Relaxed structures from a DFT study of Si2H6 adsorbed on hydroxylated monoclinic HfO2(-111), with 2.3 terminal OH and 2.3 bridging OH per nm²

They can include metastable forms and reference structures, such as a clean host or a free molecule. Learned potentials proposed many of the starting structures, and made any amorphous part.

A slab (H18Hf36O78Si2), relaxed in r2SCAN+rVV10 with the first 45 atoms held:
134
Lattice="11.8704 0 0 -4.9449 11.0328 0 0 0 32" pbc="T T F"
H 5.751 0.775 5.004
H 0.148 4.439 5
H 6.411 8.122 5.001
O 6.536 0.742 5.556
O 0.933 4.409 5.553
O 7.196 8.091 5.554
H 7.313 2.317 5.789
H 1.708 5.995 5.787
H -3.897 9.674 5.787
O 7.827 3.063 6.194
O 2.221 6.74 6.193
O -3.384 10.418 6.194
O 10.59 0.437 6.717
O 4.985 4.115 6.717
O -0.62 7.793 6.717
O 4.18 0.523 6.891
O -1.425 4.201 6.891
O 4.84 7.878 6.891
O 1.743 1.992 7.309
Hf 9.5 2.307 7.263
O 8.008 5.67 7.308
Hf 3.895 5.984 7.263
O 2.403 9.348 7.307
Hf -1.71 9.662 7.263
Hf 6.26 0.164 7.485
O 8.253 0.694 7.528
Hf 3.756 2.563 7.468
Hf 0.655 3.841 7.484
O 2.648 4.372 7.528
Hf -1.849 6.241 7.467
Hf 6.92 7.519 7.484
O -2.957 8.05 7.527
Hf 4.416 9.918 7.467
Hf 0.508 0.409 7.787
Hf 6.774 4.087 7.787
Hf 1.168 7.764 7.787
O 5.817 2.115 8.188
O 0.213 5.793 8.187
O 6.478 9.47 8.187
O -0.555 2.245 8.378
O 5.71 5.923 8.378
O 0.104 9.6 8.378
O 8.502 3.201 8.729
O 2.897 6.879 8.728
O -2.708 10.556 8.728
O 3.694 2.754 9.434
O -1.91 6.446 9.437
O 4.358 10.114 9.429
O 6.601 0.147 9.787
O 1.01 3.813 9.79
O 7.282 7.502 9.799
O 0.211 0.296 9.938
O 6.476 3.984 9.938
O 0.864 7.657 9.944
Hf 5.489 1.978 10.294
Hf -0.119 5.656 10.303
Hf 6.154 9.329 10.295
Hf -0.267 2.27 10.543
Hf 5.999 5.959 10.543
O 4.225 0.413 10.648
O -1.379 4.084 10.612
O 4.885 7.77 10.618
Hf 0.387 9.633 10.583
O 9.623 1.685 10.659
Hf 8.514 3.499 10.748
O 4.018 5.361 10.66
Hf 2.901 7.171 10.744
O -1.584 9.029 10.677
Hf -2.69 10.837 10.755
Hf 8.359 0.127 10.963
Hf 2.756 3.802 10.977
Hf -2.829 7.46 11.011
O 2.426 9.156 11.347
O 1.783 1.77 11.375
O 8.043 5.477 11.375
O 7.23 1.954 11.493
O 1.631 5.628 11.496
O -3.964 9.307 11.513
O 4.559 3.027 11.838
O 5.207 10.383 11.82
O -1.059 6.649 11.86
O -0.28 2.519 12.572
O 5.979 6.194 12.572
O 0.338 9.854 12.622
O 8.801 3.493 12.902
O 3.198 7.191 12.905
O -2.385 10.83 13.002
O 2.422 3.672 13.064
O -3.127 7.354 13.141
O 3.09 11.027 13.057
Hf 1.471 1.679 13.51
Hf 7.726 5.348 13.511
Hf 2.114 9.029 13.476
O 6.237 8.743 13.622
O 5.599 1.433 13.739
O -0.004 5.025 13.742
Hf 7.599 1.932 13.788
Hf 4.492 3.258 13.796
Hf 1.99 5.601 13.806
Hf -3.695 9.291 13.796
Hf 5.128 10.568 13.781
Hf -1.1 6.769 13.879
O 0.214 0.101 13.968
Hf -1.269 3.421 14.044
O 6.515 3.783 14.008
Hf 4.993 7.153 14.018
O 0.904 7.429 13.989
Hf -0.581 10.941 14.133
O 9.658 1.555 14.41
O 4.055 5.262 14.404
O 3.266 1.736 14.549
O 3.939 9.015 14.538
O 9.509 5.242 14.564
O -1.474 8.874 14.579
O 1.217 10.127 15.018
O 0.424 2.689 15.095
O 6.674 6.405 15.081
H 0.936 3.443 15.498
H 7.164 7.161 15.495
H 1.704 10.874 15.47
O 7.31 1.356 15.723
O 1.694 4.978 15.716
O 7.793 8.774 15.696
H -1.024 7.146 16.02
H -1.016 10.472 16.099
Si -1.003 8.754 16.228
H 8.08 1.327 16.296
H 2.444 4.981 16.315
H -3.482 8.832 16.453
H 2.086 7.925 16.642
H -2.101 8.77 17.239
Si 1.015 8.629 17.395
H 1.527 9.949 17.848
H 0.736 7.804 18.609

A slab (H18Hf36O78Si2), relaxed in r2SCAN+rVV10 with the first 45 atoms held:
134
Lattice="11.8704 0 0 -4.9449 11.0328 0 0 0 32" pbc="T T F"
H 5.751 0.775 5.004
H 0.148 4.439 5
H 6.411 8.122 5.001
O 6.536 0.742 5.556
O 0.933 4.409 5.553
O 7.196 8.091 5.554
H 7.313 2.317 5.789
H 1.708 5.995 5.787
H -3.897 9.674 5.787
O 7.827 3.063 6.194
O 2.221 6.74 6.193
O -3.384 10.418 6.194
O 10.59 0.437 6.717
O 4.985 4.115 6.717
O -0.62 7.793 6.717
O 4.18 0.523 6.891
O -1.425 4.201 6.891
O 4.84 7.878 6.891
O 1.743 1.992 7.309
Hf 9.5 2.307 7.263
O 8.008 5.67 7.308
Hf 3.895 5.984 7.263
O 2.403 9.348 7.307
Hf -1.71 9.662 7.263
Hf 6.26 0.164 7.485
O 8.253 0.694 7.528
Hf 3.756 2.563 7.468
Hf 0.655 3.841 7.484
O 2.648 4.372 7.528
Hf -1.849 6.241 7.467
Hf 6.92 7.519 7.484
O -2.957 8.05 7.527
Hf 4.416 9.918 7.467
Hf 0.508 0.409 7.787
Hf 6.774 4.087 7.787
Hf 1.168 7.764 7.787
O 5.817 2.115 8.188
O 0.213 5.793 8.187
O 6.478 9.47 8.187
O -0.555 2.245 8.378
O 5.71 5.923 8.378
O 0.104 9.6 8.378
O 8.502 3.201 8.729
O 2.897 6.879 8.728
O -2.708 10.556 8.728
O 3.699 2.768 9.435
O -1.907 6.443 9.435
O 4.359 10.121 9.434
O 6.614 0.148 9.786
O 1.007 3.827 9.79
O 7.275 7.502 9.788
O 0.205 0.3 9.94
O 6.47 3.977 9.938
O 0.865 7.654 9.939
Hf 5.491 1.978 10.296
Hf -0.117 5.656 10.3
Hf 6.152 9.331 10.295
Hf 5.997 5.954 10.544
Hf 0.393 9.632 10.545
O 4.225 0.414 10.615
Hf -0.268 2.279 10.555
O -1.381 4.089 10.618
O 4.884 7.768 10.615
O 9.626 1.68 10.68
O 4.018 5.358 10.675
O -1.583 9.036 10.679
Hf -2.699 10.851 10.75
Hf 8.513 3.493 10.754
Hf 2.905 7.171 10.752
Hf 8.361 0.118 10.984
Hf 2.754 3.796 10.986
Hf -2.845 7.473 10.989
O 1.771 1.796 11.352
O 8.032 5.469 11.357
O 2.432 9.147 11.354
O 7.237 1.952 11.505
O 1.628 5.627 11.511
O -3.973 9.307 11.503
O 4.551 3.006 11.849
O 5.21 10.358 11.844
O -1.056 6.676 11.854
O -0.28 2.538 12.589
O 5.977 6.209 12.577
O 0.387 9.9 12.574
O 8.809 3.522 12.932
O 3.203 7.199 12.921
O -2.405 10.882 12.916
O 2.426 3.661 13.085
O -3.184 7.34 13.082
O 3.083 11.011 13.081
Hf 1.473 1.679 13.505
Hf 7.726 5.358 13.502
Hf 2.134 9.037 13.506
O 5.601 1.394 13.748
O 6.256 8.741 13.743
Hf 7.595 1.924 13.804
Hf 4.495 3.211 13.811
O -0.018 5.069 13.782
Hf 1.98 5.603 13.806
Hf -1.116 6.9 13.829
Hf -3.62 9.283 13.8
Hf 5.156 10.561 13.807
O 0.244 0.089 13.999
O 6.507 3.772 14.007
Hf 5.003 7.144 14.039
O 0.906 7.453 13.974
Hf -0.598 10.826 14.032
Hf -1.262 3.462 14.072
O 9.668 1.546 14.395
O 4.05 5.245 14.418
O -1.549 8.936 14.397
O 3.269 1.662 14.569
O -2.366 5.357 14.563
O 3.923 9.016 14.576
O 0.46 2.693 15.089
O 6.681 6.389 15.101
O 1.077 10.064 15.101
H 0.961 3.44 15.503
H 7.199 7.141 15.494
H 1.593 10.81 15.503
O 7.32 1.344 15.738
O 7.972 8.681 15.729
O 1.694 5.039 15.755
H -0.512 6.913 16.088
H 8.121 1.284 16.264
H 2.499 4.997 16.279
H -3.11 8.655 16.279
H 10.222 3.425 16.359
H 8.211 4.648 16.951
Si 9.632 4.438 17.297
Si -0.989 6.412 17.407
H -1.88 7.473 17.954
H 0.197 6.284 18.283
H 9.716 3.758 18.619

A slab (H18Hf36O78Si2), relaxed in r2SCAN+rVV10 with the first 45 atoms held:
134
Lattice="11.8704 0 0 -4.9449 11.0328 0 0 0 32" pbc="T T F"
H 5.751 0.775 5.004
H 0.148 4.439 5
H 6.411 8.122 5.001
O 6.536 0.742 5.556
O 0.933 4.409 5.553
O 7.196 8.091 5.554
H 7.313 2.317 5.789
H 1.708 5.995 5.787
H -3.897 9.674 5.787
O 7.827 3.063 6.194
O 2.221 6.74 6.193
O -3.384 10.418 6.194
O 10.59 0.437 6.717
O 4.985 4.115 6.717
O -0.62 7.793 6.717
O 4.18 0.523 6.891
O -1.425 4.201 6.891
O 4.84 7.878 6.891
O 1.743 1.992 7.309
Hf 9.5 2.307 7.263
O 8.008 5.67 7.308
Hf 3.895 5.984 7.263
O 2.403 9.348 7.307
Hf -1.71 9.662 7.263
Hf 6.26 0.164 7.485
O 8.253 0.694 7.528
Hf 3.756 2.563 7.468
Hf 0.655 3.841 7.484
O 2.648 4.372 7.528
Hf -1.849 6.241 7.467
Hf 6.92 7.519 7.484
O -2.957 8.05 7.527
Hf 4.416 9.918 7.467
Hf 0.508 0.409 7.787
Hf 6.774 4.087 7.787
Hf 1.168 7.764 7.787
O 5.817 2.115 8.188
O 0.213 5.793 8.187
O 6.478 9.47 8.187
O -0.555 2.245 8.378
O 5.71 5.923 8.378
O 0.104 9.6 8.378
O 8.502 3.201 8.729
O 2.897 6.879 8.728
O -2.708 10.556 8.728
O 3.698 2.766 9.434
O -1.906 6.445 9.434
O 4.359 10.122 9.435
O 6.615 0.146 9.789
O 1.009 3.826 9.787
O 7.273 7.505 9.79
O 0.206 0.298 9.94
O 6.47 3.978 9.94
O 0.866 7.655 9.938
Hf 5.492 1.976 10.296
Hf -0.113 5.655 10.295
Hf 6.148 9.334 10.301
Hf -0.267 2.276 10.546
Hf 0.393 9.632 10.546
O 4.225 0.412 10.616
O -1.38 4.091 10.615
Hf 5.996 5.957 10.554
O 4.884 7.767 10.616
O 9.628 1.68 10.68
Hf 8.512 3.495 10.75
O 4.02 5.359 10.679
O -1.586 9.036 10.675
Hf 2.908 7.172 10.753
Hf -2.699 10.849 10.752
Hf 8.366 0.116 10.991
Hf 2.756 3.796 10.984
Hf -2.85 7.474 10.985
O 1.772 1.793 11.354
O 8.036 5.473 11.351
O 2.429 9.146 11.359
O 7.238 1.952 11.502
O 1.632 5.63 11.505
O -3.976 9.305 11.512
O 4.549 3.005 11.843
O -1.054 6.683 11.847
O 5.209 10.351 11.857
O -0.275 2.542 12.576
O 5.985 6.22 12.587
O 0.375 9.886 12.578
O 8.807 3.525 12.917
O 3.205 7.198 12.932
O -2.401 10.877 12.92
O 2.424 3.657 13.082
O -3.178 7.339 13.084
O 3.082 11.019 13.086
Hf 1.474 1.682 13.507
Hf 7.739 5.356 13.501
Hf 2.126 9.035 13.508
O 5.594 1.387 13.733
O -0.004 5.07 13.746
Hf 7.589 1.93 13.799
Hf 4.495 3.207 13.806
Hf 1.989 5.602 13.805
Hf -1.108 6.888 13.809
O 6.251 8.745 13.786
Hf -3.623 9.282 13.803
Hf 5.147 10.575 13.834
O 0.248 0.097 13.974
Hf -1.258 3.47 14.034
O 6.507 3.771 13.993
O 0.903 7.449 14.007
Hf -0.6 10.822 14.038
Hf 5.001 7.141 14.071
O 9.659 1.578 14.406
O 4.064 5.227 14.399
O -1.553 8.922 14.415
O 3.263 1.661 14.576
O -2.336 5.34 14.569
O 3.901 9.03 14.567
O 0.418 2.708 15.101
O 6.731 6.376 15.087
O 1.078 10.07 15.103
H 0.935 3.454 15.503
H 7.25 7.12 15.486
H 1.591 10.825 15.496
O 7.29 1.355 15.729
O 1.711 5.02 15.736
O -3.895 8.711 15.757
H 5.867 10.458 16.045
H 8.078 1.307 16.277
H 2.509 4.973 16.27
H -3.076 8.659 16.26
H 4.444 7.076 16.381
Si 5.241 10.042 17.328
H 3.906 10.684 17.426
Si 5.002 7.737 17.605
H 6.258 7.046 17.966
H 6.114 10.589 18.397
H 3.977 7.499 18.654

A slab (H18Hf36O78Si2), relaxed in r2SCAN+rVV10 with the first 45 atoms held:
134
Lattice="11.8704 0 0 -4.9449 11.0328 0 0 0 32" pbc="T T F"
H 5.751 0.775 5.004
H 0.148 4.439 5
H 6.411 8.122 5.001
O 6.536 0.742 5.556
O 0.933 4.409 5.553
O 7.196 8.091 5.554
H 7.313 2.317 5.789
H 1.708 5.995 5.787
H -3.897 9.674 5.787
O 7.827 3.063 6.194
O 2.221 6.74 6.193
O -3.384 10.418 6.194
O 10.59 0.437 6.717
O 4.985 4.115 6.717
O -0.62 7.793 6.717
O 4.18 0.523 6.891
O -1.425 4.201 6.891
O 4.84 7.878 6.891
O 1.743 1.992 7.309
Hf 9.5 2.307 7.263
O 8.008 5.67 7.308
Hf 3.895 5.984 7.263
O 2.403 9.348 7.307
Hf -1.71 9.662 7.263
Hf 6.26 0.164 7.485
O 8.253 0.694 7.528
Hf 3.756 2.563 7.468
Hf 0.655 3.841 7.484
O 2.648 4.372 7.528
Hf -1.849 6.241 7.467
Hf 6.92 7.519 7.484
O -2.957 8.05 7.527
Hf 4.416 9.918 7.467
Hf 0.508 0.409 7.787
Hf 6.774 4.087 7.787
Hf 1.168 7.764 7.787
O 5.817 2.115 8.188
O 0.213 5.793 8.187
O 6.478 9.47 8.187
O -0.555 2.245 8.378
O 5.71 5.923 8.378
O 0.104 9.6 8.378
O 8.502 3.201 8.729
O 2.897 6.879 8.728
O -2.708 10.556 8.728
O 3.698 2.765 9.435
O -1.906 6.447 9.435
O 4.36 10.12 9.434
O 6.612 0.149 9.787
O 1.008 3.825 9.787
O 7.276 7.503 9.79
O 0.206 0.299 9.938
O 6.471 3.976 9.938
O 0.864 7.656 9.941
Hf 5.492 1.977 10.296
Hf -0.116 5.657 10.299
Hf 6.153 9.332 10.296
Hf -0.268 2.277 10.546
Hf 5.999 5.954 10.546
O 4.224 0.413 10.615
O -1.381 4.09 10.615
O 4.887 7.768 10.618
Hf 0.39 9.634 10.558
O 9.625 1.683 10.675
O 4.021 5.358 10.673
Hf 2.907 7.172 10.749
O -1.583 9.035 10.685
Hf 8.511 3.495 10.753
Hf -2.696 10.85 10.752
Hf 8.361 0.121 10.982
Hf 2.756 3.797 10.983
Hf -2.847 7.469 10.992
O 1.77 1.792 11.357
O 8.037 5.469 11.357
O 2.431 9.151 11.35
O 7.234 1.95 11.508
O 1.632 5.629 11.5
O -3.969 9.308 11.506
O 4.553 3.005 11.848
O 5.211 10.367 11.841
O -1.062 6.672 11.854
O -0.279 2.542 12.577
O 5.986 6.199 12.577
O 0.381 9.905 12.59
O 8.802 3.52 12.922
O 3.21 7.2 12.913
O -2.397 10.883 12.934
O 2.423 3.665 13.077
O -3.186 7.329 13.091
O 3.09 11.015 13.08
Hf 1.47 1.685 13.509
Hf 7.736 5.354 13.514
Hf 2.137 9.035 13.495
O 6.253 8.744 13.712
O 5.594 1.387 13.77
Hf 7.591 1.922 13.808
Hf 4.495 3.217 13.81
O -0.007 5.068 13.758
Hf 1.988 5.605 13.796
Hf -1.113 6.884 13.827
Hf -3.621 9.283 13.796
Hf 5.156 10.564 13.805
O 0.24 0.097 13.991
Hf -1.26 3.467 14.04
O 6.511 3.767 14.016
Hf 5.009 7.147 14.031
O 0.909 7.45 13.953
Hf -0.606 10.829 14.074
O 9.664 1.567 14.41
O 4.059 5.245 14.405
O -1.556 8.908 14.398
O 3.257 1.687 14.564
O -2.347 5.329 14.579
O 3.929 9.016 14.57
O 0.42 2.713 15.103
O 6.683 6.394 15.099
O 1.114 10.04 15.099
H 0.935 3.462 15.502
H 7.187 7.154 15.493
H 1.63 10.798 15.489
O 7.317 1.305 15.735
O 1.71 5.039 15.735
O 7.908 8.738 15.725
H -0.129 7.202 16.178
H 8.116 1.265 16.267
H 2.513 4.988 16.262
H -3.212 8.667 16.319
H -1.173 10.859 16.385
H -2.19 7.383 17.412
Si -0.76 7.791 17.387
Si -0.616 10.12 17.568
H 0.747 10.622 17.84
H -0.106 7.192 18.579
H -1.509 10.526 18.688

A slab (H18Hf36O78Si2), relaxed in r2SCAN+rVV10 with the first 45 atoms held:
134
Lattice="11.8704 0 0 -4.9449 11.0328 0 0 0 32" pbc="T T F"
H 5.751 0.775 5.004
H 0.148 4.439 5
H 6.411 8.122 5.001
O 6.536 0.742 5.556
O 0.933 4.409 5.553
O 7.196 8.091 5.554
H 7.313 2.317 5.789
H 1.708 5.995 5.787
H -3.897 9.674 5.787
O 7.827 3.063 6.194
O 2.221 6.74 6.193
O -3.384 10.418 6.194
O 10.59 0.437 6.717
O 4.985 4.115 6.717
O -0.62 7.793 6.717
O 4.18 0.523 6.891
O -1.425 4.201 6.891
O 4.84 7.878 6.891
O 1.743 1.992 7.309
Hf 9.5 2.307 7.263
O 8.008 5.67 7.308
Hf 3.895 5.984 7.263
O 2.403 9.348 7.307
Hf -1.71 9.662 7.263
Hf 6.26 0.164 7.485
O 8.253 0.694 7.528
Hf 3.756 2.563 7.468
Hf 0.655 3.841 7.484
O 2.648 4.372 7.528
Hf -1.849 6.241 7.467
Hf 6.92 7.519 7.484
O -2.957 8.05 7.527
Hf 4.416 9.918 7.467
Hf 0.508 0.409 7.787
Hf 6.774 4.087 7.787
Hf 1.168 7.764 7.787
O 5.817 2.115 8.188
O 0.213 5.793 8.187
O 6.478 9.47 8.187
O -0.555 2.245 8.378
O 5.71 5.923 8.378
O 0.104 9.6 8.378
O 8.502 3.201 8.729
O 2.897 6.879 8.728
O -2.708 10.556 8.728
O 3.702 2.766 9.432
O -1.908 6.456 9.445
O 4.368 10.131 9.428
O 6.626 0.165 9.79
O 1.004 3.855 9.796
O 7.281 7.502 9.811
O 0.182 0.298 9.944
O 6.47 3.976 9.941
O 0.868 7.651 9.948
Hf 5.488 1.964 10.283
Hf -0.134 5.671 10.283
Hf 6.177 9.333 10.299
O 4.227 0.405 10.549
Hf -0.267 2.284 10.57
O -1.39 4.091 10.589
Hf 5.989 5.954 10.556
O 4.885 7.763 10.576
Hf 0.372 9.645 10.596
O 9.622 1.683 10.729
O 4.001 5.354 10.699
Hf 2.921 7.195 10.728
O -1.579 9.024 10.709
Hf 8.517 3.514 10.75
Hf -2.714 10.857 10.756
Hf 8.361 0.102 10.968
Hf 2.75 3.76 10.974
Hf -2.855 7.488 11.043
O 1.737 1.812 11.332
O 2.439 9.165 11.335
O 8.01 5.475 11.369
O 7.222 1.965 11.548
O -3.964 9.316 11.527
O 1.618 5.645 11.551
O 4.549 2.962 11.845
O 5.153 10.28 11.84
O -1.053 6.609 11.889
O -0.262 2.622 12.611
O 5.939 6.215 12.601
O 0.403 9.931 12.628
O -2.279 11.002 12.817
O 8.813 3.543 12.912
O 3.217 7.245 12.878
O 2.422 3.67 13.06
O -3.203 7.323 13.118
O 3.066 11.025 13.091
Hf 7.749 5.403 13.523
Hf 2.097 9.05 13.463
Hf 1.502 1.634 13.578
Hf 2.003 5.638 13.625
Hf 7.568 1.96 13.691
O 0.167 0.107 13.755
Hf 4.514 3.271 13.794
Hf -1.117 6.88 13.845
Hf 5.137 10.551 13.787
O 5.6 1.425 13.905
O 6.237 8.776 13.86
Hf -3.554 9.383 13.946
O 6.525 3.794 14.034
O 0.092 5.062 14.039
O 0.948 7.437 14.03
Hf -1.259 3.453 14.084
Hf 5.01 7.196 14.07
Hf -0.749 10.873 14.14
O -1.468 8.843 14.203
O 9.569 1.593 14.457
O 3.909 5.274 14.468
O -2.34 5.306 14.589
O 3.862 9.031 14.591
O 3.291 1.887 14.678
O 6.654 6.384 15.116
O 0.33 2.536 15.154
O 0.992 9.97 15.263
H 7.19 7.122 15.534
H 6.809 0.39 15.77
O 7.351 1.216 15.825
O 7.984 8.571 15.776
H 0.82 2.813 15.947
H 1.789 5.678 16.013
H 2.836 2.781 16.145
H 8.23 0.984 16.152
H -3.196 8.738 16.423
H -0.318 8.044 16.524
Si 0.815 9.006 16.601
O 2.361 3.292 16.843
H 2.065 8.229 16.809
Si 2.452 4.901 17.118
H 3.819 5.426 17.31
H 0.596 9.893 17.772
H 1.614 5.144 18.313
